Relaxed structures from a DFT study of gaseous Ca(allyl)2; name: bis(allyl)calcium

They can include metastable forms and fragments. An ion may have rearranged or come apart. Learned potentials proposed many of the starting structures.

The neutral form of Ca(allyl)2 (6 C, 1 Ca and 10 H atoms, singlet), relaxed in ωB97X-D3(BJ):
17
pbc="F F F"
Ca 0.046 -0.145 -0.011
C 1.509 1.583 -1.152
C 2.38 0.533 -0.843
C 2.541 -0.074 0.41
H 1.469 1.985 -2.168
H 1.227 2.29 -0.353
H 2.829 0.006 -1.698
H 3.262 -0.885 0.54
H 2.339 0.526 1.315
C -2.095 0.256 1.287
C -2.215 -1.052 0.805
C -2.049 -1.468 -0.523
H -2.305 1.094 0.6
H -2.252 0.47 2.347
H -2.242 -1.849 1.564
H -2.177 -2.521 -0.788
H -2.268 -0.749 -1.331

The cation of Ca(allyl)2 (6 C, 1 Ca and 10 H atoms, charge +1, doublet), relaxed in ωB97X-D3(BJ):
17
pbc="F F F"
Ca -0.335 -0.186 -1.102
C 1.777 1.643 -0.825
C 2.364 0.391 -0.624
C 2.05 -0.451 0.444
H 2.082 2.286 -1.656
H 1.074 2.061 -0.088
H 3.11 0.046 -1.352
H 2.547 -1.416 0.572
H 1.361 -0.126 1.236
C -1.812 0.704 0.605
C -1.847 -0.682 0.834
C -2.052 -1.644 -0.161
H -2.469 1.105 -0.19
H -1.644 1.393 1.437
H -1.46 -1.04 1.799
H -2.044 -2.709 0.087
H -2.702 -1.374 -1.015

The anion of Ca(allyl)2 (6 C, 1 Ca and 10 H atoms, charge -1, doublet), relaxed in ωB97X-D3(BJ):
17
pbc="F F F"
Ca 0.357 -1.119 -0.1
C 1.082 0.978 -1.452
C 2.232 0.598 -0.743
C 2.368 0.425 0.633
H 1.114 1.066 -2.542
H 0.299 1.562 -0.946
H 3.057 0.202 -1.355
H 3.31 0.068 1.058
H 1.665 0.905 1.329
C -1.374 -0.07 1.533
C -2.128 -0.923 0.714
C -2.208 -0.92 -0.678
H -1.097 0.931 1.17
H -1.396 -0.194 2.62
H -2.543 -1.814 1.211
H -2.793 -1.679 -1.203
H -1.947 -0.018 -1.25
